Relaxed structures: Cmcm CaPtO3(110) on Fm-3m GeTe(110)

2 cells of CaPtO3(110) on 3 of GeTe(110), with [001] along [1-1-2]; the film is strained by −0.4% and −1.0% in the plane and +0.6% along its normal. The learned potential PET-MAD placed the film on the substrate, for up to three pairs of terminations. DFT then relaxed up to 6 Å on each side of the interface, with the rest of the substrate held and the rest of the film rigid, and the same atoms of each slab alone.

The interface (32 Ca, 33 Ge, 96 O, 32 Pt and 33 Te atoms), relaxed in r2SCAN+rVV10:
226
Lattice="4.2036 5.9447 0 -8.4071 5.9447 0 0 0 60.48" pbc="T T F"
Te 0.003 2.885 7.012
Te -4.201 8.83 7.012
Te 0.002 8.83 7.012
Ge 0.003 0.172 7.305
Ge -4.2 6.117 7.305
Ge 0.003 6.117 7.305
Ge -2.098 3.04 8.899
Ge 2.106 3.04 8.899
Ge -2.098 8.985 8.899
Te -6.303 5.878 9.141
Te -2.099 5.878 9.141
Te 2.104 5.878 9.141
Te 0 2.919 11.342
Te -4.204 8.864 11.342
Te 0 8.864 11.342
Ge 0.002 0.193 11.425
Ge -4.202 6.138 11.425
Ge 0.002 6.138 11.425
Ge -2.102 2.972 13.378
Ge 2.102 2.972 13.378
Te -6.305 5.945 13.378
Te -2.102 5.945 13.378
Te 2.102 5.945 13.378
Ge -2.102 8.917 13.378
Ge 0 0 15.479
Te -4.204 2.972 15.479
Te 0 2.972 15.479
Ge -4.204 5.945 15.479
Ge 0 5.945 15.479
Te -4.204 8.917 15.479
Ge -2.102 2.972 17.581
Ge 2.102 2.972 17.581
Te -6.305 5.945 17.581
Te -2.102 5.945 17.581
Te 2.102 5.945 17.581
Ge -2.102 8.917 17.581
Ge 0 0 19.683
Te -4.204 2.972 19.683
Te 0 2.972 19.683
Ge -4.204 5.945 19.683
Ge 0 5.945 19.683
Te -4.204 8.917 19.683
Ge -2.102 2.972 21.785
Ge 2.102 2.972 21.785
Te -6.305 5.945 21.785
Te -2.102 5.945 21.785
Te 2.102 5.945 21.785
Ge -2.102 8.917 21.785
Te 0.039 2.994 23.865
Te -4.146 8.944 23.885
Te -0.076 8.937 23.911
Ge -4.11 5.809 24.002
Ge 0.046 5.849 24.038
Ge -4.232 11.795 24.12
Te -2.102 5.915 25.841
Ge -2.091 8.694 25.828
Ge 1.878 2.76 25.952
Te 2.045 5.897 25.987
Te -6.23 5.958 26.086
Ge -1.921 2.697 26.382
Te 0.169 2.744 28.131
Te -3.782 2.922 28.467
Te -4.872 10.059 28.602
Ge -0.51 6.139 28.713
Ge -7.261 6.092 28.804
Ge -3.748 6.282 29.227
O -5.617 5.626 29.796
O 0.412 5.298 30.027
O -1.327 2.608 30.264
O -3.775 7.8 30.283
Ca 2.51 6.322 30.578
Ca -1.804 9.093 30.577
O -2.684 5.343 30.667
O -6.677 8.253 30.769
Pt -3.005 3.326 31.084
Pt -7.096 6.342 31.188
Pt -0.913 6.391 31.163
Pt -4.977 9.251 31.151
O -3.311 10.335 31.533
O 0.778 7.377 31.56
Ca 0.1 3.521 31.843
Ca -4.206 6.414 32.148
O -0.22 1.045 32.347
O -4.556 4.026 32.303
O 2.279 4.592 32.272
O -2.039 7.544 32.393
O -2.168 3.248 33.035
O -4.649 8.561 33.133
O -0.386 5.561 33.258
O -6.27 6.161 33.266
Ca 1.741 6.701 33.527
Ca -2.445 9.697 33.539
O 0.933 2.846 33.904
O -3.268 5.814 34.033
Pt 0.525 0.913 34.232
Pt -3.701 3.878 34.209
Pt 2.614 3.884 34.209
Pt -1.576 6.848 34.249
O 0.103 7.891 34.495
O -4.109 10.866 34.51
Ca -0.729 4.005 34.946
Ca -4.948 7.012 35.018
O -1.068 1.601 35.347
O -5.25 4.55 35.367
O 1.461 5.131 35.361
O -2.759 8.122 35.365
O -2.901 3.746 36.107
O -1.197 6.147 36.107
O -7.104 6.719 36.107
O -5.401 9.119 36.107
Ca 0.993 7.262 36.484
Ca -3.211 10.234 36.484
O 0.156 3.398 36.967
O -4.047 6.371 36.967
Pt -0.256 1.458 37.231
Pt -4.459 4.431 37.231
Pt 1.847 4.43 37.231
Pt -2.357 7.403 37.231
O 3.538 5.462 37.496
O -0.665 8.434 37.496
Ca -1.503 4.571 37.98
Ca -5.707 7.543 37.98
O -1.815 2.142 38.353
O -6.019 5.115 38.353
O 0.69 5.686 38.354
O -3.514 8.659 38.354
O 0.526 1.323 39.12
O 2.23 3.723 39.119
O -3.677 4.295 39.12
O -1.974 6.696 39.119
Ca 0.216 7.811 39.496
Ca -3.987 10.784 39.496
O -0.621 3.947 39.98
O -4.824 6.92 39.98
Pt -1.032 2.007 40.243
Pt -5.236 4.98 40.243
Pt 1.071 4.979 40.244
Pt -3.133 7.952 40.244
O 2.762 6.011 40.508
O -1.442 8.983 40.508
Ca -2.28 5.12 40.992
Ca -6.483 8.092 40.992
O -2.592 2.691 41.365
O -6.795 5.664 41.365
O -0.087 6.236 41.366
O -4.291 9.208 41.366
O -0.25 1.872 42.132
O 1.453 4.273 42.131
O -4.454 4.845 42.132
O -2.751 7.245 42.131
Ca 3.643 5.388 42.508
Ca -0.561 8.36 42.508
O -1.397 4.497 42.992
O -5.601 7.469 42.992
Pt -1.809 2.557 43.255
Pt -6.013 5.529 43.255
Pt 0.294 5.529 43.256
Pt -3.91 8.501 43.256
O 1.985 6.56 43.521
O -2.218 9.533 43.521
Ca 1.147 2.696 44.004
Ca -3.056 5.669 44.004
O -3.368 3.24 44.377
O -7.572 6.213 44.377
O -0.864 6.785 44.378
O -5.067 9.757 44.378
O -1.027 2.421 45.144
O 0.677 4.822 45.144
O -5.231 5.394 45.144
O -3.527 7.794 45.144
Ca 2.866 5.937 45.521
Ca -1.337 8.909 45.521
O -2.174 5.046 46.004
O -6.377 8.018 46.004
Pt -2.586 3.106 46.268
Pt -6.789 6.078 46.268
Pt -0.483 6.078 46.268
Pt -4.686 9.05 46.268
O 1.209 7.109 46.533
O -2.995 10.082 46.533
Ca 0.37 3.246 47.017
Ca -3.833 6.218 47.017
O 0.059 0.817 47.39
O -4.145 3.79 47.39
O 2.563 4.361 47.391
O -1.64 7.334 47.391
O -1.804 2.97 48.156
O -0.1 5.371 48.156
O -6.007 5.943 48.156
O -4.304 8.343 48.156
Ca 2.047 6.517 48.579
Ca -2.157 9.489 48.579
O 1.256 2.618 48.998
O -2.947 5.59 48.998
Pt -3.365 3.651 49.283
Pt -7.569 6.623 49.283
Pt -1.258 6.627 49.284
Pt -5.461 9.6 49.284
O 0.415 7.67 49.65
O -3.788 10.642 49.65
Ca -0.479 3.84 49.96
Ca -4.683 6.812 49.96
O -0.705 1.397 50.336
O -4.908 4.369 50.336
O 1.756 4.872 50.334
O -2.448 7.845 50.334
O -2.673 3.558 51.198
O -0.939 6.006 51.199
O -6.876 6.531 51.198
O -5.142 8.978 51.199
O 0.333 3.271 51.937
O -3.871 6.244 51.937
Ca 1.021 7.245 51.953
Ca -3.182 10.217 51.953
Pt -0.191 1.367 52.261
Pt -4.394 4.339 52.261
Pt 1.955 4.4 52.257
Pt -2.249 7.373 52.257
O 3.522 5.476 52.733
O -0.682 8.448 52.733
Ca -1.247 4.388 53.011
Ca -5.45 7.361 53.011
O -1.462 2.114 53.44
O -5.666 5.086 53.44
O 0.829 5.351 53.438
O -3.374 8.323 53.438

The strained slab of Cmcm CaPtO3(110) alone (32 Ca, 96 O and 32 Pt atoms), relaxed in r2SCAN+rVV10:
160
Lattice="4.2036 5.9447 0 -8.4071 5.9447 0 0 0 38.4" pbc="T T F"
O -1.417 2.476 7.577
O 0.492 5.176 7.577
O -5.621 5.449 7.577
O -3.711 8.149 7.578
Ca 2.586 6.13 7.973
Ca -1.618 9.102 7.973
O -2.219 5.068 8.237
O -6.422 8.04 8.237
Pt -2.708 3.217 8.721
Pt -0.637 6.146 8.721
Pt -6.912 6.19 8.721
Pt -4.841 9.119 8.721
Ca 0.298 3.289 9.041
Ca -3.906 6.261 9.041
O 1.001 7.25 9.043
O -3.203 10.222 9.043
O -0.218 1.022 9.765
O -4.421 3.994 9.765
O 2.263 4.53 9.767
O -1.94 7.502 9.767
O -2.166 3.177 10.628
O -0.419 5.646 10.628
O -6.369 6.15 10.628
O -4.623 8.618 10.628
Ca 1.826 6.666 10.998
Ca -2.377 9.638 10.998
O 0.921 2.847 11.31
O -3.283 5.82 11.311
Pt 0.501 0.916 11.675
Pt -3.703 3.888 11.675
Pt 2.602 3.885 11.675
Pt -1.601 6.858 11.675
O 0.097 7.887 11.953
O -4.106 10.86 11.953
Ca -0.71 4 12.384
Ca -4.913 6.972 12.384
O -1.063 1.614 12.798
O -5.267 4.587 12.798
O 1.427 5.131 12.799
O -2.777 8.103 12.799
O -2.916 3.752 13.555
O -1.212 6.153 13.555
O -7.119 6.725 13.555
O -5.416 9.125 13.555
Ca 0.978 7.268 13.932
Ca -3.226 10.241 13.932
O 0.141 3.404 14.416
O -4.062 6.377 14.416
Pt -0.271 1.464 14.679
Pt -4.474 4.437 14.679
Pt 1.832 4.436 14.68
Pt -2.372 7.409 14.68
O 3.523 5.468 14.944
O -0.68 8.44 14.944
Ca -1.518 4.577 15.428
Ca -5.722 7.549 15.428
O -1.83 2.148 15.801
O -6.034 5.121 15.801
O 0.674 5.692 15.802
O -3.529 8.665 15.802
O 0.511 1.329 16.568
O 2.215 3.73 16.567
O -3.692 4.302 16.568
O -1.989 6.702 16.567
Ca 0.201 7.817 16.944
Ca -4.003 10.79 16.944
O -0.636 3.953 17.428
O -4.839 6.926 17.428
Pt -1.048 2.014 17.691
Pt -5.251 4.986 17.691
Pt 1.055 4.986 17.692
Pt -3.148 7.958 17.692
O 2.747 6.017 17.957
O -1.457 8.989 17.957
Ca -2.295 5.126 18.44
Ca -6.499 8.098 18.44
O -2.607 2.697 18.813
O -6.81 5.67 18.813
O -0.102 6.242 18.814
O -4.306 9.214 18.814
O -0.265 1.878 19.58
O 1.438 4.279 19.579
O -4.469 4.851 19.58
O -2.766 7.251 19.579
Ca 3.628 5.394 19.956
Ca -0.576 8.366 19.956
O -1.412 4.503 20.44
O -5.616 7.475 20.44
Pt -1.824 2.563 20.704
Pt -6.028 5.535 20.704
Pt 0.279 5.535 20.704
Pt -3.925 8.507 20.704
O 1.97 6.566 20.969
O -2.234 9.539 20.969
Ca 1.132 2.703 21.453
Ca -3.072 5.675 21.453
O -3.383 3.247 21.825
O -7.587 6.219 21.825
O -0.879 6.791 21.826
O -5.082 9.763 21.826
O -1.042 2.428 22.592
O 0.661 4.828 22.592
O -5.246 5.4 22.592
O -3.542 7.8 22.592
Ca 2.851 5.943 22.969
Ca -1.352 8.916 22.969
O -2.189 5.052 23.453
O -6.392 8.024 23.453
Pt -2.601 3.112 23.716
Pt -6.804 6.084 23.716
Pt -0.498 6.084 23.716
Pt -4.701 9.056 23.716
O 1.194 7.115 23.981
O -3.01 10.088 23.981
Ca 0.355 3.252 24.465
Ca -3.848 6.224 24.465
O 0.044 0.823 24.838
O -4.16 3.796 24.838
O 2.548 4.367 24.839
O -1.655 7.34 24.839
O -1.819 2.977 25.605
O -0.115 5.377 25.604
O -6.022 5.949 25.605
O -4.319 8.349 25.604
Ca 2.031 6.523 26.027
Ca -2.172 9.495 26.027
O 1.241 2.624 26.447
O -2.962 5.596 26.447
Pt -3.38 3.657 26.732
Pt -7.584 6.63 26.732
Pt -1.273 6.634 26.732
Pt -5.476 9.606 26.732
O 0.4 7.676 27.098
O -3.803 10.649 27.098
Ca -0.494 3.846 27.408
Ca -4.698 6.818 27.408
O -0.72 1.403 27.784
O -4.923 4.375 27.784
O 1.741 4.878 27.782
O -2.463 7.851 27.782
O -2.688 3.565 28.646
O -0.954 6.012 28.647
O -6.891 6.537 28.646
O -5.157 8.985 28.647
O 0.318 3.277 29.385
O -3.886 6.25 29.385
Ca 1.006 7.251 29.401
Ca -3.197 10.223 29.401
Pt -0.206 1.373 29.709
Pt -4.409 4.345 29.709
Pt 1.94 4.407 29.705
Pt -2.264 7.379 29.705
O 3.506 5.482 30.181
O -0.697 8.454 30.181
Ca -1.262 4.394 30.459
Ca -5.466 7.367 30.459
O -1.478 2.12 30.889
O -5.681 5.093 30.889
O 0.814 5.357 30.886
O -3.39 8.329 30.886

The interface (32 Ca, 33 Ge, 96 O, 32 Pt and 33 Te atoms), relaxed in r2SCAN+rVV10:
226
Lattice="4.2036 5.9447 0 -8.4071 5.9447 0 0 0 60.48" pbc="T T F"
Te 0.003 2.885 6.721
Te -4.201 8.83 6.721
Te 0.002 8.83 6.721
Ge 0.003 0.172 7.015
Ge -4.2 6.117 7.015
Ge 0.003 6.117 7.015
Ge -2.098 3.04 8.609
Ge 2.106 3.04 8.609
Ge -2.098 8.985 8.609
Te -6.303 5.878 8.851
Te -2.099 5.878 8.851
Te 2.104 5.878 8.851
Ge 0.002 0.193 11.135
Te 0 2.919 11.052
Ge -4.202 6.138 11.135
Ge 0.002 6.138 11.135
Te -4.204 8.864 11.052
Te 0 8.864 11.052
Ge -2.102 2.972 13.087
Ge 2.102 2.972 13.087
Te -6.305 5.945 13.087
Te -2.102 5.945 13.087
Te 2.102 5.945 13.087
Ge -2.102 8.917 13.087
Ge 0 0 15.189
Te -4.204 2.972 15.189
Te 0 2.972 15.189
Ge -4.204 5.945 15.189
Ge 0 5.945 15.189
Te -4.204 8.917 15.189
Ge -2.102 2.972 17.291
Ge 2.102 2.972 17.291
Te -6.305 5.945 17.291
Te -2.102 5.945 17.291
Te 2.102 5.945 17.291
Ge -2.102 8.917 17.291
Ge 0 0 19.393
Te -4.204 2.972 19.393
Te 0 2.972 19.393
Ge -4.204 5.945 19.393
Ge 0 5.945 19.393
Te -4.204 8.917 19.393
Ge -2.102 2.972 21.494
Ge 2.102 2.972 21.494
Te -6.305 5.945 21.494
Te -2.102 5.945 21.494
Te 2.102 5.945 21.494
Ge -2.102 8.917 21.494
Te -4.159 2.989 23.559
Te 0.019 2.994 23.681
Ge -8.101 6.095 23.679
Ge -0.103 6.119 23.667
Te -4.216 8.938 23.684
Ge -4.213 6.021 23.822
Ge 2.124 3.289 25.53
Te 2.184 6.016 25.535
Ge -2.181 3.295 25.597
Te -2.149 6.009 25.652
Te -6.276 5.968 25.779
Ge -2.387 9.162 25.787
Te -4.298 8.833 27.688
Ge 0.87 6.018 27.796
Te -0.439 3.802 28.147
Te 0.19 8.388 28.473
Ge -4.238 5.514 28.858
Ge -7.756 6.144 28.863
O -2.76 9.386 28.914
O 2.004 5.992 29.199
O -6.775 7.476 29.659
O -2.71 5.096 29.849
Ca 1.957 3.876 30.015
Ca -2.225 7.456 30.238
O -5.453 5.192 30.373
O -1.254 2.244 30.471
Pt -0.985 4.253 30.73
Pt -5.043 7.124 30.747
Pt 1.287 7.145 30.732
Pt -3.087 10.296 30.686
O -0.507 6.196 30.974
O -4.688 9.141 31.041
Ca 0.354 1.196 31.716
Ca -3.886 4.101 31.669
O 0.597 3.611 31.86
O 2.404 5.968 31.987
O -3.554 6.599 31.984
O -1.733 8.86 32.003
O 0.837 7.946 32.585
O -3.358 10.94 32.627
O -1.725 4.437 32.704
O -6.002 7.475 32.88
Ca -1.377 6.839 33.075
Ca -5.574 9.819 33.068
O -0.557 1.832 33.619
O -4.749 4.815 33.575
Pt -0.151 3.773 33.811
Pt 1.964 6.735 33.81
Pt -4.36 6.766 33.833
Pt -2.225 9.697 33.793
O 0.274 5.706 34.067
O -3.925 8.694 34.085
Ca -3.094 3.632 34.588
Ca -7.279 6.579 34.598
O 1.414 3.122 34.947
O 3.117 5.501 34.941
O -2.762 6.069 34.941
O -1.065 8.472 34.94
O -0.94 3.922 35.692
O -5.144 6.894 35.692
O 1.568 7.46 35.692
O -2.635 10.433 35.692
Ca -0.619 6.358 36.069
Ca -4.822 9.331 36.069
O 0.221 1.309 36.552
O -3.983 4.282 36.552
Pt 0.63 3.247 36.816
Pt -3.573 6.22 36.816
Pt 2.733 6.219 36.816
Pt -1.471 9.191 36.816
O 1.039 5.186 37.081
O -3.164 8.158 37.081
Ca -2.324 3.108 37.565
Ca -6.528 6.08 37.565
O -2.003 5.547 37.939
O -0.306 7.949 37.938
O -6.207 8.519 37.939
O -4.51 10.921 37.938
O -0.163 3.373 38.704
O -4.367 6.345 38.704
O 2.345 6.911 38.704
O -1.859 9.883 38.704
Ca 0.158 5.809 39.081
Ca -4.046 8.781 39.081
O -3.206 3.732 39.565
O -7.41 6.705 39.565
Pt 1.407 2.698 39.829
Pt -2.797 5.671 39.829
Pt 3.509 5.67 39.828
Pt -0.694 8.642 39.828
O 1.816 4.637 40.093
O -2.388 7.609 40.093
Ca -1.548 2.559 40.577
Ca -5.751 5.531 40.577
O 0.47 7.4 40.95
O -3.733 10.372 40.95
O -1.227 4.998 40.951
O -5.43 7.97 40.951
O 0.613 2.823 41.716
O -3.591 5.796 41.716
O 3.121 6.362 41.717
O -1.082 9.334 41.717
Ca 0.935 5.26 42.093
Ca -3.269 8.232 42.093
O -2.429 3.183 42.577
O -6.633 6.156 42.577
Pt -2.02 5.122 42.841
Pt -6.224 8.094 42.841
Pt 0.082 8.093 42.84
Pt -4.121 11.065 42.84
O 2.592 4.088 43.106
O -1.611 7.06 43.106
Ca -0.771 2.01 43.589
Ca -4.975 4.982 43.589
O -0.45 4.449 43.963
O 1.247 6.851 43.962
O -4.654 7.421 43.963
O -2.957 9.823 43.962
O 1.39 2.274 44.728
O -2.814 5.247 44.728
O 3.898 5.813 44.729
O -0.306 8.785 44.729
Ca 1.711 4.711 45.105
Ca -2.492 7.683 45.105
O -1.653 2.634 45.589
O -5.856 5.606 45.589
Pt -1.243 4.572 45.853
Pt -5.447 7.545 45.853
Pt 0.859 7.544 45.852
Pt -3.345 10.516 45.852
O -0.835 6.511 46.118
O -5.038 9.483 46.118
Ca 0.006 1.46 46.602
Ca -4.198 4.433 46.602
O 0.327 3.9 46.976
O 2.024 6.302 46.974
O -3.877 6.872 46.976
O -2.18 9.274 46.974
O -2.037 4.697 47.741
O -6.241 7.67 47.741
O 0.471 8.236 47.741
O -3.733 11.208 47.741
Ca 2.515 4.181 48.139
Ca -1.688 7.153 48.139
O -0.874 2.078 48.608
O -5.078 5.05 48.608
Pt 1.648 6.975 48.847
Pt -2.555 9.948 48.847
Pt -0.483 4.028 48.856
Pt -4.686 7.001 48.856
O -0.049 5.951 49.134
O -4.252 8.923 49.134
Ca -3.417 3.87 49.655
Ca -7.621 6.842 49.655
O 1.064 3.329 49.934
O -3.139 6.301 49.934
O 2.825 5.746 49.999
O -1.378 8.719 49.999
O 1.257 7.681 50.693
O -2.947 10.653 50.693
O -1.208 4.213 50.766
O -5.411 7.185 50.766
Ca -0.792 6.564 51.236
Ca -4.995 9.536 51.236
O 0.068 1.611 51.715
O -4.136 4.583 51.715
Pt 0.559 3.609 51.843
Pt -3.644 6.582 51.843
Pt 2.488 6.699 51.905
Pt -1.716 9.671 51.905
O 0.905 5.505 52.277
O -3.298 8.477 52.277
Ca -2.352 3.778 52.868
Ca -6.556 6.75 52.868
O 1.997 3.05 52.975
O -2.207 6.023 52.975
O -1.848 1.671 53.541
O -6.052 4.644 53.541

The strained slab of Cmcm CaPtO3(110) alone (32 Ca, 96 O and 32 Pt atoms), relaxed in r2SCAN+rVV10:
160
Lattice="4.2036 5.9447 0 -8.4071 5.9447 0 0 0 38.4" pbc="T T F"
O 1.597 6.123 7.043
O -2.606 9.095 7.043
O -2.343 4.721 7.624
O -6.547 7.694 7.625
Ca 2.019 4 7.673
Ca -2.185 6.972 7.673
O -1.209 2.293 8.303
O -5.413 5.266 8.304
Pt 1.391 7.066 8.646
Pt -2.812 10.038 8.646
Pt -0.878 4.184 8.718
Pt -5.081 7.156 8.718
O -0.399 6.19 8.83
O -4.603 9.163 8.83
Ca 0.455 1.189 9.334
Ca -3.749 4.161 9.334
O 0.876 3.604 9.779
O -3.327 6.576 9.779
O 2.59 6.068 9.872
O -1.613 9.04 9.872
O 1.033 8.026 10.549
O -3.171 10.998 10.549
O -1.412 4.493 10.623
O -5.616 7.465 10.623
Ca -1.145 6.913 10.877
Ca -5.348 9.886 10.877
O -0.303 1.863 11.401
O -4.506 4.835 11.401
Pt 0.128 3.792 11.686
Pt -4.076 6.764 11.686
Pt 2.199 6.788 11.693
Pt -2.004 9.76 11.693
O 0.511 5.747 11.931
O -3.693 8.719 11.931
Ca -2.868 3.643 12.409
Ca -7.072 6.615 12.409
O 1.687 3.109 12.799
O 3.37 5.527 12.804
O -2.516 6.081 12.799
O -0.833 8.5 12.804
O -0.69 3.938 13.555
O -4.894 6.91 13.555
O 1.818 7.476 13.555
O -2.385 10.449 13.555
Ca -0.368 6.374 13.932
Ca -4.572 9.347 13.932
O 0.471 1.325 14.415
O -3.732 4.298 14.415
Pt 0.88 3.264 14.679
Pt -3.323 6.236 14.679
Pt 2.983 6.235 14.679
Pt -1.221 9.207 14.679
O 1.289 5.202 14.944
O -2.914 8.174 14.944
Ca -2.074 3.124 15.428
Ca -6.278 6.096 15.428
O -1.753 5.563 15.802
O -0.056 7.965 15.801
O -5.957 8.536 15.802
O -4.26 10.938 15.801
O 0.087 3.389 16.567
O -4.117 6.361 16.567
O 2.595 6.927 16.567
O -1.609 9.9 16.567
Ca 0.408 5.825 16.944
Ca -3.795 8.798 16.944
O -2.956 3.749 17.428
O -7.159 6.721 17.428
Pt 1.657 2.715 17.692
Pt -2.546 5.687 17.692
Pt 3.76 5.686 17.691
Pt -0.444 8.658 17.691
O 2.066 4.653 17.956
O -2.138 7.625 17.956
Ca -1.297 2.575 18.44
Ca -5.501 5.547 18.44
O -0.976 5.014 18.814
O 0.721 7.416 18.813
O -5.18 7.987 18.814
O -3.483 10.389 18.813
O 0.863 2.84 19.579
O -3.34 5.812 19.579
O 3.372 6.378 19.58
O -0.832 9.35 19.58
Ca 1.185 5.276 19.956
Ca -3.019 8.248 19.956
O -2.179 3.199 20.44
O -6.383 6.172 20.44
Pt -1.77 5.138 20.704
Pt -5.973 8.11 20.704
Pt 0.333 8.109 20.703
Pt -3.871 11.082 20.703
O 2.843 4.104 20.969
O -1.361 7.076 20.969
Ca -0.521 2.026 21.452
Ca -4.724 4.998 21.452
O -0.2 4.465 21.826
O 1.497 6.867 21.825
O -4.403 7.437 21.826
O -2.706 9.839 21.825
O -2.564 5.263 22.591
O -6.767 8.235 22.591
O -0.056 8.801 22.592
O -4.259 11.774 22.592
Ca 1.961 4.727 22.968
Ca -2.242 7.699 22.968
O -1.403 2.65 23.452
O -5.606 5.623 23.452
Pt -0.993 4.589 23.716
Pt -5.197 7.561 23.716
Pt 1.109 7.56 23.716
Pt -3.094 10.532 23.716
O -0.584 6.527 23.981
O -4.788 9.499 23.981
Ca 0.256 1.477 24.465
Ca -3.948 4.449 24.465
O 0.577 3.916 24.839
O 2.274 6.318 24.838
O -3.627 6.888 24.839
O -1.93 9.29 24.838
O -1.787 4.714 25.604
O -5.991 7.686 25.604
O 0.721 8.252 25.604
O -3.482 11.225 25.604
Ca 2.765 4.197 26.002
Ca -1.438 7.169 26.002
O -0.624 2.094 26.471
O -4.828 5.066 26.471
Pt -0.233 4.044 26.719
Pt -4.436 7.017 26.719
Pt 1.898 6.991 26.71
Pt -2.305 9.964 26.71
O 0.202 5.967 26.997
O -4.002 8.94 26.997
Ca -3.167 3.886 27.518
Ca -7.37 6.859 27.518
O 1.315 3.345 27.797
O -2.889 6.317 27.797
O 3.076 5.762 27.862
O -1.128 8.735 27.862
O -0.958 4.229 28.63
O -5.161 7.202 28.63
O 1.507 7.697 28.556
O -2.696 10.669 28.556
Ca -0.541 6.58 29.099
Ca -4.745 9.553 29.099
O 0.318 1.627 29.578
O -3.886 4.599 29.578
Pt 0.81 3.625 29.706
Pt -3.394 6.598 29.706
Pt 2.738 6.715 29.768
Pt -1.465 9.687 29.768
O 1.156 5.521 30.14
O -3.048 8.493 30.14
Ca -2.102 3.794 30.731
Ca -6.306 6.767 30.731
O -1.957 6.039 30.838
O -6.16 9.011 30.838
O -1.598 1.688 31.404
O -5.801 4.66 31.404
